Relaxed structures: Ag3SbF12

One point defect at a time was put into Ag3SbF12: F vacancy (site 2 of 6); F vacancy (site 4 of 6); F vacancy (site 6 of 6). The perfect cell has 32 atoms. Its lattice was held, and the atoms relaxed.

Ag3SbF12 (P-1), relaxed in PBEsol:
{"group": "P-1", "cell": {"a": 5.452, "b": 5.708, "c": 7.978, "alpha": 84.26, "beta": 86.41, "gamma": 88.66}, "sites": [["Ag", "1a", 0, 0, 0], ["Ag", "1b", 0, 0, 0.5], ["Ag", "1e", 0.5, 0.5, 0], ["F", "2i", 0.0725, 0.003, 0.7518], ["F", "2i", 0.1952, 0.673, 0.0568], ["F", "2i", 0.2305, 0.347, 0.4159], ["F", "2i", 0.317, 0.5165, 0.7078], ["F", "2i", 0.3282, 0.2032, 0.0388], ["F", "2i", 0.3653, 0.8011, 0.4199], ["Sb", "1h", 0.5, 0.5, 0.5]]}

A neutral F vacancy (site 2 of 6) in Ag3SbF12 (P-1), 32-atom cell, spin-polarized, relaxed in PBEsol:
31
Lattice="-5.3487 5.675 -0.1809 -5.5535 -5.7369 -0.0127 0.2512 -4.7973 8.0019" pbc="T T T"
Ag -8.209 -2.891 -0.095
Ag -0.02 -0.009 0.016
F -9.25 1.233 0.023
F -3.762 1.178 0.193
F -4.222 4.002 0.331
F -5.704 0.056 1.866
F -5.883 -5.506 1.99
F -7.195 -2.78 2.251
F -1.75 -2.756 2.251
F -8.781 -0.809 3.195
F -3.264 -0.779 3.242
F -4.155 -3.313 3.284
F -4.072 2.355 3.273
Sb -8.08 -2.446 3.894
Sb -2.576 -2.433 3.929
Ag -5.248 0.366 3.865
Ag -5.388 -5.257 3.966
F -6.565 -7.261 4.54
F -6.532 -1.515 4.53
F -7.377 -4.09 4.581
F -1.889 -4.093 4.578
F -8.971 -2.091 5.536
F -3.435 -2.097 5.581
F -4.766 -5.026 5.93
F -4.79 0.627 5.851
F -6.295 -3.001 7.302
F -6.389 -8.832 7.512
F -6.751 -6.089 7.654
F -1.618 -5.9 7.778
Ag -5.163 -4.803 7.885
Ag -2.57 -7.615 7.974

A neutral F vacancy (site 2 of 6) in Ag3SbF12 (P-1), 32-atom cell, spin-polarized, relaxed in r2SCAN:
31
Lattice="-5.2121 5.6467 -0.0399 -5.4694 -5.768 -0.1706 0.2354 -4.5909 7.7637" pbc="T T T"
Ag -8.095 -2.919 -0.181
Ag -2.783 -2.837 -0.056
Ag -0.046 0.017 0.034
F -9.049 1.116 0.157
F -3.686 1.124 0.258
F -4.206 3.957 0.528
F -5.94 -5.47 1.866
F -5.685 0.078 1.893
F -6.986 -2.717 2.139
F -1.595 -2.683 2.199
F -4.042 -3.217 3.07
F -8.599 -0.765 3.06
F -3.158 -0.702 3.101
F -3.949 2.436 3.235
Ag -5.275 -5.192 3.774
Sb -7.905 -2.402 3.752
Sb -2.51 -2.348 3.812
Ag -5.121 0.443 3.831
F -6.46 -7.22 4.346
F -7.221 -4.052 4.416
F -6.389 -1.461 4.408
F -1.884 -4.011 4.484
F -8.831 -2.072 5.357
F -3.46 -2.007 5.397
F -4.582 -4.932 5.683
F -4.555 0.781 5.768
F -6.191 -2.782 6.896
F -6.267 -8.606 7.066
F -6.692 -5.848 7.347
F -1.597 -5.666 7.494
Ag -5.083 -4.633 7.652

A neutral F vacancy (site 4 of 6) in Ag3SbF12 (P-1), 32-atom cell, spin-polarized, relaxed in PBEsol:
31
Lattice="-5.3487 5.675 -0.1809 -5.5535 -5.7369 -0.0127 0.2512 -4.7973 8.0019" pbc="T T T"
Ag -5.449 -0.02 -0.087
Ag -2.827 -2.837 0.001
F -3.75 1.232 0.195
F -4.247 4.031 0.284
F -4.453 -1.799 0.443
F -5.767 -5.444 1.926
F -5.8 0.176 1.898
F -7.202 -2.752 2.237
F -1.717 -2.693 2.26
F -4.113 -3.339 3.229
F -4.071 2.366 3.245
F -8.76 -0.814 3.309
F -3.312 -0.753 3.258
Ag -5.352 -5.252 3.948
Sb -8.063 -2.498 3.903
Sb -2.59 -2.398 3.919
Ag -5.299 0.389 3.878
F -7.358 -4.174 4.51
F -6.601 -7.213 4.561
F -1.882 -4.05 4.583
F -6.508 -1.598 4.559
F -8.927 -2.282 5.585
F -3.486 -2.114 5.56
F -4.689 0.692 5.837
F -4.838 -5.019 5.934
F -6.31 -8.78 7.525
F -1.572 -5.957 7.542
F -6.403 -3.172 7.489
F -6.923 -6.021 7.616
Ag -5.103 0.89 7.79
Ag -7.963 -7.678 7.889

A neutral F vacancy (site 4 of 6) in Ag3SbF12 (P-1), 32-atom cell, spin-polarized, relaxed in r2SCAN:
31
Lattice="-5.2121 5.6467 -0.0399 -5.4694 -5.768 -0.1706 0.2354 -4.5909 7.7637" pbc="T T T"
Ag -8.086 -2.932 -0.188
Ag -2.742 -2.797 -0.056
Ag -5.355 -0.056 -0.062
F -3.633 1.168 0.292
F -4.258 3.926 0.448
F -4.389 -1.79 0.528
F -5.74 -5.427 1.795
F -5.85 0.201 1.94
F -7.02 -2.75 2.135
F -1.579 -2.541 2.192
F -3.983 -3.256 3.042
F -3.237 -0.652 3.135
F -8.536 -0.771 3.174
F -3.984 2.468 3.25
Ag -5.234 -5.178 3.767
Sb -7.895 -2.464 3.776
Sb -2.526 -2.289 3.803
Ag -5.191 0.449 3.852
F -6.509 -7.131 4.368
F -7.243 -4.149 4.383
F -6.325 -1.617 4.429
F -1.835 -3.931 4.472
F -8.777 -2.208 5.423
F -3.497 -2.028 5.389
F -4.655 -4.916 5.71
F -4.471 0.799 5.729
F -1.674 -5.715 6.931
F -6.173 -8.578 7.116
F -6.196 -2.968 7.19
F -6.879 -5.815 7.311
Ag 0.2 -4.597 7.735

A neutral F vacancy (site 6 of 6) in Ag3SbF12 (P-1), 32-atom cell, relaxed in PBEsol:
31
Lattice="-5.3487 5.675 -0.1809 -5.5535 -5.7369 -0.0127 0.2512 -4.7973 8.0019" pbc="T T T"
Ag -2.733 2.855 -0.092
Ag -2.861 -2.865 -0.005
Ag -5.516 -0.021 -0.038
Ag -0.08 0.01 0.065
F -9.335 1.203 0.191
F -3.572 1.164 0.281
F -4.394 -1.68 0.496
F -4.337 3.774 0.453
F -5.865 0.197 1.949
F -6.027 -5.583 2.026
F -7.11 -2.746 2.236
F -1.557 -2.68 2.254
F -8.76 -0.829 3.208
F -3.994 2.286 3.215
F -3.936 -3.387 3.256
Sb -2.335 -2.657 3.944
Sb -8.028 -2.478 3.864
Ag -5.217 0.377 3.93
Ag -5.374 -5.317 4
F -7.325 -4.137 4.529
F -6.495 -1.55 4.549
F -3.338 -1.188 4.546
F -0.801 -1.819 4.647
F -2.073 -4.192 4.976
F -8.938 -2.184 5.496
F -4.754 0.696 5.934
F -4.859 -5.012 5.997
F -6.452 -8.624 7.326
F -6.38 -3.155 7.433
F -7.202 -5.997 7.467
F -1.476 -6.04 7.717
